Relaxed surfaces of Sr2IrO4 (I41/acd)

Miller indices refer to the conventional cell with roughly a = 5.5 Å, c = 25.8 Å. A slab's termination, or an adsorbate's site, needn't be the most stable one. Unless it was free, the lattice is the bulk crystal's, which may come from another functional.

A (211) slab (20 Ir, 80 O and 40 Sr atoms, net moment 19.8 μB), relaxed in r2SCAN with the first 56 atoms held:
140
Lattice="12.2421 0 0 3.6726 13.0191 0 0 0 27.8333" pbc="T T F"
O 1.705 3.608 11.567
Sr 9.794 5.555 11.602
O 3.673 5.689 11.589
O 5.115 10.126 11.653
Ir 3.673 3.629 11.784
O 3.673 1.569 11.978
Sr 9.794 1.702 11.966
O 5.64 3.649 12.001
Sr 7.345 12.123 12.211
O 13.466 12.256 12.199
O 11.236 3.674 12.262
Ir 13.466 10.196 12.393
O 13.466 8.136 12.588
Sr 7.345 8.27 12.575
Sr 13.466 5.671 12.821
O 7.345 5.804 12.808
Ir 7.345 3.744 13.003
O 9.576 10.266 13.133
O 7.345 1.684 13.197
Sr 1.224 1.818 13.185
O 2.929 10.291 13.395
Sr 11.018 12.238 13.43
O 4.897 12.371 13.417
Ir 4.897 10.311 13.612
O 3.455 3.814 13.743
O 4.897 8.251 13.807
Sr 11.018 8.385 13.794
O 6.865 10.332 13.829
O 9.05 3.839 14.004
Sr 4.897 5.786 14.039
O 11.018 5.919 14.027
O 12.46 10.356 14.091
Ir 11.018 3.859 14.221
O 11.018 1.799 14.416
Sr 4.897 1.933 14.403
O 12.986 3.88 14.438
Sr 14.691 12.353 14.649
O 8.569 12.486 14.636
O 6.339 3.904 14.7
Ir 8.569 10.426 14.831
O 8.569 8.366 15.025
Sr 2.448 8.5 15.013
O 2.448 6.034 15.246
Sr 8.569 5.901 15.258
Ir 2.448 3.974 15.44
O 2.448 1.914 15.635
Sr 8.569 2.048 15.622
O 4.679 10.496 15.571
O 10.274 10.521 15.833
Sr 6.121 12.468 15.868
O 12.242 12.601 15.855
Ir 12.242 10.541 16.05
O 10.8 4.044 16.18
O 12.242 8.481 16.244
Sr 6.121 8.615 16.231
O 14.21 10.562 16.267
Sr 4.923 7.857 7.973
O 7.03 3.355 8.117
O 7.043 9.665 8.196
O 12.952 9.782 8.22
O 4.952 5.263 8.281
Sr 10.956 1.418 8.521
Ir 5.171 3.359 8.494
Ir 14.728 9.963 8.626
O 4.972 1.455 8.664
O 14.593 11.997 8.689
O 13.124 3.278 8.83
Sr 8.427 11.696 8.765
O 2.67 7.843 8.925
O 4.408 10.058 8.947
Ir 8.575 3.517 9.141
Sr 8.578 7.998 9.121
Sr 2.341 5.373 9.23
O 10.157 9.941 9.219
O 8.483 5.526 9.295
O 8.714 1.4 9.48
Sr 12.261 11.809 9.58
Sr 2.436 1.485 9.7
O 10.456 3.553 9.728
O 3.732 3.49 9.765
Ir 6.131 10.003 9.909
O 6.25 12.063 9.879
Sr 12.372 8.135 10.042
O 6.095 7.911 10.129
Ir 12.244 3.569 10.518
Sr 6.257 5.485 10.477
O 12.372 5.632 10.465
O 12.199 1.467 10.699
O 14.439 9.975 10.743
Sr 6.416 1.575 10.763
O 7.86 9.982 10.9
Sr 3.67 11.976 10.9
O 9.807 12.155 10.941
Ir 9.839 10.097 11.158
O 8.278 3.513 11.316
O 9.837 8.037 11.348
O 11.802 10.138 11.318
Sr 3.674 8.155 11.392
Sr 12.241 6.015 16.441
O 4.113 4.032 16.516
O 6.077 6.134 16.485
O 7.637 10.657 16.517
Ir 6.076 4.073 16.676
O 6.108 2.016 16.893
Sr 12.244 2.194 16.933
O 8.055 4.189 16.933
O 1.476 4.195 17.09
Sr 9.499 12.595 17.07
O 3.716 12.703 17.134
Ir 3.67 10.601 17.315
O 3.542 8.538 17.368
Sr 9.658 8.685 17.357
O 9.82 6.26 17.704
Sr 3.543 6.035 17.791
Ir 9.784 4.167 17.925
O 9.664 2.107 17.955
O 5.459 10.617 18.105
O 12.183 10.68 18.068
Sr 13.478 12.685 18.134
Sr 3.653 2.361 18.254
O 7.201 12.771 18.354
O 7.432 8.645 18.539
O 5.758 4.229 18.614
Sr 13.573 8.797 18.604
Sr 7.337 6.172 18.712
Ir 7.339 10.653 18.692
O 11.507 4.112 18.887
O 13.245 6.327 18.908
O 15.033 10.892 19.003
O 1.322 2.174 19.144
Sr 7.488 2.475 19.068
Ir 1.186 4.207 19.207
O 10.943 12.716 19.17
Ir 10.744 10.811 19.34
Sr 4.958 12.752 19.312
O 2.962 4.389 19.613
O 8.871 4.505 19.637
O 10.963 8.907 19.553
O 8.884 10.815 19.716
Sr 10.991 6.313 19.86

A (100) slab (16 Ir, 64 O and 32 Sr atoms, net moment 15.9 μB), relaxed in r2SCAN:
112
Lattice="5.4748 0 0 0 25.9229 0 0 0 25.7621" pbc="T T F"
O 2.967 3.251 7.569
O 2.508 9.71 7.569
O 5.245 16.212 7.569
O 0.23 22.672 7.569
Sr 4.119 1.297 8.762
Ir 1.576 3.24 8.787
Sr 4.101 5.181 8.784
Sr 1.374 7.78 8.784
Ir 3.898 9.721 8.787
Sr 1.355 11.665 8.762
Sr 4.093 14.258 8.762
Ir 1.161 16.202 8.787
Sr 4.111 18.143 8.784
Sr 1.364 20.742 8.784
Ir 4.314 22.683 8.787
Sr 1.382 24.626 8.762
O 1.489 1.197 8.884
O 1.439 5.279 8.895
O 4.036 7.683 8.895
O 3.986 11.764 8.884
O 1.248 14.158 8.884
O 1.298 18.24 8.895
O 4.176 20.644 8.895
O 4.226 24.726 8.884
O 5.176 3.221 9.809
O 0.298 9.74 9.809
O 3.036 16.183 9.809
O 2.439 22.702 9.809
O 2.304 3.235 10.612
O 3.171 9.727 10.612
O 0.434 16.196 10.612
O 5.041 22.688 10.612
O 4.042 1.183 11.479
Sr 1.254 1.283 11.517
Ir 4.049 3.239 11.493
Sr 1.309 5.197 11.528
O 4.072 5.299 11.467
O 1.403 7.663 11.467
Sr 4.166 7.765 11.528
Ir 1.426 9.723 11.493
Sr 4.221 11.678 11.517
O 1.433 11.779 11.479
O 4.17 14.144 11.479
Sr 1.483 14.244 11.517
Ir 4.164 16.2 11.493
Sr 1.429 18.158 11.528
O 4.14 18.26 11.467
O 1.335 20.624 11.467
Sr 4.046 20.726 11.528
Ir 1.311 22.684 11.493
Sr 3.991 24.64 11.517
O 1.305 24.74 11.479
O 0.233 3.251 12.559
O 5.242 9.71 12.559
O 2.505 16.213 12.559
O 2.97 22.672 12.559
O 2.97 3.251 13.203
O 2.505 9.71 13.203
O 5.242 16.213 13.203
O 0.233 22.672 13.203
Sr 3.991 1.283 14.245
Sr 4.046 5.197 14.234
Sr 1.429 7.765 14.234
Sr 1.483 11.678 14.245
Sr 4.221 14.244 14.245
Sr 4.166 18.158 14.234
Sr 1.309 20.726 14.234
Sr 1.254 24.64 14.245
O 1.305 1.183 14.283
Ir 1.311 3.239 14.269
O 1.335 5.299 14.296
O 4.14 7.663 14.296
Ir 4.164 9.723 14.269
O 4.17 11.779 14.283
O 1.433 14.144 14.283
Ir 1.426 16.2 14.269
O 1.403 18.26 14.296
O 4.072 20.624 14.296
Ir 4.049 22.684 14.269
O 4.042 24.74 14.283
O 5.041 3.235 15.15
O 0.434 9.727 15.15
O 3.171 16.196 15.15
O 2.304 22.688 15.15
O 2.439 3.221 15.953
O 3.036 9.74 15.953
O 0.298 16.183 15.953
O 5.176 22.702 15.953
O 4.226 1.197 16.878
O 4.176 5.279 16.868
O 1.298 7.683 16.868
O 1.248 11.764 16.878
O 3.986 14.158 16.878
O 4.036 18.24 16.868
O 1.439 20.644 16.868
O 1.489 24.726 16.878
Sr 1.382 1.297 17
Ir 4.314 3.24 16.975
Sr 1.364 5.181 16.978
Sr 4.111 7.78 16.978
Ir 1.161 9.721 16.975
Sr 4.093 11.665 17
Sr 1.355 14.258 17
Ir 3.898 16.202 16.975
Sr 1.374 18.143 16.978
Sr 4.101 20.742 16.978
Ir 1.576 22.683 16.975
Sr 4.119 24.626 17
O 0.23 3.251 18.193
O 5.245 9.71 18.193
O 2.508 16.212 18.193
O 2.967 22.672 18.193

A (101) slab (16 Ir, 64 O and 32 Sr atoms, net moment 15.9 μB), relaxed in r2SCAN with the first 42 atoms held:
112
Lattice="10.9497 0 0 -2.7374 13.2474 0 0 0 26.1133" pbc="T T F"
O 1.369 12.696 11.29
O 6.844 12.696 11.29
Sr -1.369 12.827 11.318
Sr 4.106 12.827 11.318
O 0.294 8.158 11.43
O 5.769 8.158 11.43
Ir 4.106 1.473 11.718
Ir 9.581 1.473 11.718
O 3.031 8.036 12.005
O 8.506 8.036 12.005
Sr 1.369 3.367 12.117
Sr 6.844 3.367 12.117
O 4.106 3.498 12.145
O 9.581 3.498 12.145
O 1.369 5.79 12.629
O 6.844 5.79 12.629
Sr 4.106 5.921 12.657
Sr 9.581 5.921 12.657
O 0.294 1.251 12.769
O 5.769 1.251 12.769
Ir 1.369 7.814 13.057
Ir 6.844 7.814 13.057
O 3.031 1.13 13.344
O 8.506 1.13 13.344
Sr -1.369 9.708 13.457
Sr 4.106 9.708 13.457
O 1.369 9.839 13.484
O 6.844 9.839 13.484
O -1.369 12.131 13.968
O 4.106 12.131 13.968
Sr 1.369 12.262 13.996
Sr 6.844 12.262 13.996
O -0.294 7.592 14.108
O 5.181 7.592 14.108
Ir 1.369 0.908 14.396
Ir 6.844 0.908 14.396
O 2.444 7.471 14.683
O 7.918 7.471 14.683
Sr 4.106 2.801 14.796
Sr 9.581 2.801 14.796
O 1.369 2.932 14.823
O 6.844 2.932 14.823
O 3.036 2.257 7.837
O 8.421 2.397 7.803
O 1.815 11.043 7.884
Sr -1.815 10.741 8.233
Sr 4.539 10.821 8.183
Ir 1.383 9.303 8.323
O 6.881 11.254 8.392
Sr 4.215 0.151 8.619
O -0.275 8.535 8.595
O 1.522 0 8.74
O 6.99 0.059 8.718
Sr 9.634 0.304 8.664
O 2.77 8.186 8.764
O 5.318 8.559 8.89
Ir 1.659 2.016 9.043
Ir 7.09 2.07 9.032
O 8.136 8.59 9.216
Sr 4.198 3.918 9.431
Sr 9.593 3.961 9.458
O 1.566 3.989 9.557
O 6.958 4.037 9.578
Sr 6.865 6.573 9.881
O 5.244 1.808 10.08
O -0.197 1.898 10.117
O 4.143 6.249 10.148
O -1.288 6.299 10.097
Sr 1.441 6.362 10.063
Ir -1.323 8.328 10.318
Ir 4.117 8.262 10.285
Sr 6.852 10.215 10.679
O 4.055 10.344 10.65
O -1.315 10.377 10.689
O 2.382 1.657 10.827
O 7.845 1.668 10.808
Sr 1.471 10.307 11.036
Sr 6.757 5.32 15.081
O 5.116 0.718 15.293
O 10.588 0.719 15.302
O 9.546 5.248 15.438
Sr 1.412 5.406 15.429
O 4.174 5.288 15.453
Ir -1.375 7.298 15.791
Ir 4.133 7.372 15.822
O 2.539 0.471 15.987
O 7.978 0.585 16.041
O -1.367 9.324 16.014
O 4.158 9.387 15.969
Sr 6.855 9.258 16.057
Sr 1.425 9.056 16.269
O 6.969 11.632 16.523
O 1.535 11.605 16.588
Sr -1.323 11.665 16.667
Sr 4.153 11.716 16.668
O 0.131 7.023 16.882
Ir 4.378 0.328 17.071
Ir 9.83 0.354 17.081
O 2.947 7.102 17.235
O 4.24 2.341 17.358
O 9.731 2.368 17.408
O 5.491 7.414 17.353
Sr 1.47 2.085 17.454
Sr 6.894 2.224 17.499
O 8.56 7.117 17.529
O 1.493 4.384 17.722
Ir 6.915 6.335 17.789
Sr 3.808 4.847 17.919
Sr -0.785 4.879 17.887
O 6.578 4.577 18.222
O 0.225 0.015 18.294
O 5.759 0.106 18.28

A (213) slab (20 Ir, 80 O and 40 Sr atoms, net moment 16.8 μB), relaxed in r2SCAN:
140
Lattice="12.2421 0 0 -1.2242 13.4717 0 0 0 26.7122" pbc="T T F"
O 9.38 4.748 7.683
O 3.332 4.57 7.809
Sr 1.354 2.784 7.866
O 10.979 6.796 7.899
O 7.758 9.257 7.921
Ir 11.146 4.932 8.021
Sr 4.708 6.541 8.028
O 7.083 2.302 8.195
Ir 8.755 10.759 8.204
Sr 7.027 0.102 8.428
O 4.346 11.464 8.427
O 10.356 11.738 8.355
Sr 2.294 9.827 8.506
O 1.021 0.504 8.616
O 0.733 5.148 8.607
O 11.276 3.081 8.74
Sr 8.583 6.928 8.728
O 6.573 5.294 8.84
Sr 5.087 3.13 8.931
O 2.587 7.35 8.993
Ir -0.136 12.009 9.015
O 7.748 12.131 9.145
O 1.833 12.155 9.107
Sr 10.962 0.703 9.501
Ir 2.438 5.265 9.451
Sr 8.442 3.483 9.61
O 0.09 9.984 9.601
O 4.906 0.704 9.666
Sr 6.008 10.051 9.67
Sr -0.004 7.458 9.966
O 2.336 3.31 10.072
Ir 3.569 12.181 10.057
O 5.919 7.662 10.166
O 4.166 5.383 10.343
O 10.642 5.542 10.461
Sr 2.504 0.938 10.718
O 8.667 1.02 10.669
Ir 6.117 5.676 10.723
O 3.504 10.156 10.658
Sr 10.089 10.262 10.863
O 5.436 12.298 10.877
O 8.057 6.063 10.959
O -0.044 12.346 10.976
Ir 7.463 12.473 11.137
O 6.227 3.684 11.245
O 1.462 5.858 11.159
Sr -0.021 3.833 11.277
Sr 3.611 7.756 11.321
O 9.423 12.557 11.327
O 9.909 7.968 11.491
O 7.459 10.482 11.727
Sr 6.306 1.236 11.774
O -0.023 1.384 11.845
O 2.781 12.699 11.778
Sr 1.29 10.621 11.922
Ir 9.762 5.994 12.007
Sr 3.701 4.053 12.407
Sr 7.355 8.139 12.475
Ir 11.032 12.881 12.451
O 9.7 4.029 12.554
O 1.184 8.262 12.559
O 5.898 6.106 12.659
Sr 4.849 11.067 12.946
O 11.478 6.082 12.999
O 7.089 12.973 13.031
Sr 9.761 1.622 13.072
O 3.608 1.73 13.136
Ir 1.232 6.27 13.085
O 11.053 10.876 13.098
O 3.225 6.288 13.189
O 0.448 13.191 13.523
O 1.289 4.277 13.577
Sr 7.378 4.385 13.64
O 4.862 8.603 13.615
Ir 2.44 13.209 13.627
O 8.826 6.506 13.681
O 4.437 13.397 13.713
Sr 11.065 8.412 13.766
O 10.017 13.373 14.053
O 7.439 1.978 14.158
O 2.489 11.217 14.153
Sr 8.56 11.34 14.237
Sr 1.195 1.955 14.306
Ir 4.883 6.598 14.261
Ir 7.377 0.013 14.705
Sr 2.383 8.859 14.79
O 4.92 4.623 14.868
Sr 10.832 4.771 14.938
O 0.892 6.78 14.934
O 8.456 8.997 14.985
O 6.005 11.511 15.222
Sr 4.918 2.175 15.435
O 6.491 6.922 15.385
Sr 0.062 11.723 15.391
O 10.912 2.324 15.467
O 3.434 0.149 15.553
Ir 8.452 7.006 15.575
O 3.716 7.133 15.736
O 10.479 7.181 15.835
Sr 5.826 9.217 15.849
O 7.858 13.416 15.754
Ir 11.022 0.331 15.989
O 8.472 4.987 16.044
Sr 2.392 5.069 15.994
O 0.169 9.323 16.054
O 6.497 0.465 16.251
O 0.731 0.624 16.37
O 9.995 11.817 16.546
O 2.561 2.697 16.641
Ir 0.103 7.298 16.655
Sr 3.677 12.021 16.746
O -0.009 5.304 17.047
Sr 9.907 9.428 17.042
Sr 8.697 2.525 17.102
O 3.583 9.495 17.111
Sr 6.177 5.304 17.211
Ir 2.458 0.743 17.261
O 1.84 7.324 17.605
O 8.166 7.348 17.567
Ir 3.809 7.47 17.698
O 1.085 12.129 17.72
Sr -0.19 2.877 17.781
O 10.565 0.713 17.872
O 5.862 2.926 17.972
Sr 7.331 12.551 17.984
O 4.164 0.859 18.105
O 3.875 5.504 18.096
Sr 1.378 9.652 18.206
Sr 10.111 5.905 18.285
O -0.673 8.015 18.285
O 5.558 7.741 18.358
O 10.056 3.705 18.517
Ir 7.159 8.72 18.508
Ir 5.993 1.076 18.691
Sr -1.036 12.938 18.684
Sr 3.542 3.223 18.846
O 8.157 10.222 18.791
O 4.935 12.683 18.813
O 1.565 1.438 18.903
O 7.759 1.26 19.029

A (101) slab (8 Ir, 32 O and 16 Sr atoms, net moment 8 μB), relaxed in r2SCAN:
56
Lattice="5.4748 0 0 -2.7374 13.2474 0 0 0 26.8776" pbc="T T F"
O 3.049 10.475 7.579
O 1.436 8.29 8.348
Sr -1.292 8.42 8.281
Ir 1.606 10.195 8.74
O 2.969 3.447 8.945
Sr -1.342 12.082 9.163
O 1.503 12.15 9.294
Sr 4.114 1.296 9.717
O -0.281 9.99 9.735
O 1.52 1.16 9.807
Ir 1.594 3.159 10.156
O 2.31 9.775 10.512
Sr 4.13 4.981 10.568
O 1.444 5.102 10.704
O -1.4 7.491 10.724
Sr 1.355 7.551 10.838
O -0.265 2.871 11.166
Ir -1.42 9.512 11.342
O 2.313 2.76 11.946
Sr 1.212 11.411 11.859
O -1.415 11.512 11.859
O 4.035 0.592 12.414
Sr 1.214 0.693 12.417
O 0.247 9.144 12.353
Ir 4.055 2.616 12.821
O 2.976 9.101 13
O 4.069 4.643 13.133
Sr 1.33 4.513 13.254
Sr -1.408 7.037 13.623
O 1.331 6.908 13.745
O 0.239 2.45 13.878
Ir 1.318 8.934 14.056
O 2.985 2.406 14.524
Sr -1.523 10.858 14.46
O 1.297 10.958 14.464
O -0.424 8.791 14.931
O 1.322 0.038 15.018
Sr 3.949 0.139 15.019
Ir 1.318 2.038 15.536
O 2.472 8.679 15.711
Sr 4.092 3.999 16.04
O 1.337 4.059 16.154
O -1.293 6.449 16.174
Sr 1.392 6.569 16.31
O 5.047 1.775 16.366
Ir -1.143 8.392 16.721
O 2.456 1.56 17.142
O -1.218 10.39 17.071
Sr 1.376 10.254 17.161
O 1.503 12.648 17.584
Sr -1.342 12.716 17.714
O 0.231 8.103 17.933
Ir 4.344 1.355 18.138
O 4.174 3.261 18.53
Sr 1.445 3.13 18.596
O 0.312 1.076 19.299

A (110) slab (12 Ir, 48 O and 24 Sr atoms, net moment 9.7 μB), relaxed in r2SCAN:
84
Lattice="7.7426 0 0 -3.8713 12.9615 0 0 0 25.9091" pbc="T T F"
O 4.991 3.227 7.94
O 0.816 3.253 7.94
O -2.903 9.721 7.92
Sr 2.914 1.274 8.229
Sr 2.893 5.207 8.229
O 0.968 9.721 8.225
Sr 6.774 1.356 8.277
Sr -0.967 5.125 8.277
Ir -0.983 9.712 8.311
Ir 2.919 9.73 8.311
O -0.958 7.639 8.409
O 2.894 7.651 8.402
O -0.958 11.791 8.402
O 2.894 11.804 8.409
O 2.903 3.24 9.67
O 0.982 1.187 9.946
O 4.825 5.294 9.946
O 4.827 1.16 9.954
Ir 0.975 3.248 9.953
Ir 4.832 3.233 9.953
O 0.98 5.321 9.954
Sr 4.839 7.729 9.997
Sr 0.969 7.778 9.97
Sr -2.903 11.714 9.997
Sr 0.967 11.664 9.97
O -0.968 3.24 10.224
O -1.521 9.723 10.195
O 3.457 9.719 10.195
O 0.968 9.721 11.515
O 1.357 3.239 11.943
O 4.45 3.242 11.943
Sr 2.906 1.304 12.008
Sr 6.77 1.3 11.954
Sr -0.963 5.181 11.954
Sr 2.9 5.177 12.008
Ir -0.961 9.72 12.043
Ir 2.896 9.722 12.043
O -0.963 7.661 12.066
O 2.899 7.662 12.069
O -0.963 11.78 12.069
O 2.898 11.782 12.066
O -2.903 9.721 12.566
O -0.968 3.24 13.343
O 0.973 1.18 13.844
O 4.834 1.181 13.84
O 0.973 5.299 13.84
O 4.834 5.301 13.844
Ir 0.975 3.24 13.866
Ir 4.832 3.241 13.866
Sr 0.971 7.785 13.902
Sr 0.965 11.658 13.902
Sr 4.835 7.78 13.955
O -0.579 9.719 13.966
O 2.515 9.723 13.966
Sr -2.899 11.662 13.955
O 2.903 3.24 14.394
O 0.414 3.243 15.714
O 5.392 3.238 15.714
O -2.903 9.721 15.686
Sr 6.775 1.248 15.913
Sr 2.904 1.297 15.939
Sr -0.968 5.233 15.913
Sr 2.903 5.184 15.939
O 2.892 7.641 15.955
O -0.954 7.668 15.963
Ir -0.961 9.729 15.956
Ir 2.897 9.713 15.956
O -0.956 11.801 15.955
O 2.889 11.774 15.963
O 0.968 9.721 16.239
O 0.977 1.158 17.5
O 4.829 1.17 17.507
O 0.978 5.311 17.507
O 4.83 5.323 17.5
Ir 0.952 3.231 17.598
Ir 4.855 3.249 17.598
Sr 4.838 7.837 17.632
Sr -2.903 11.606 17.632
O 2.903 3.24 17.684
Sr 0.978 7.755 17.68
Sr 0.957 11.687 17.68
O -0.968 3.24 17.989
O -1.12 9.734 17.969
O 3.055 9.708 17.969
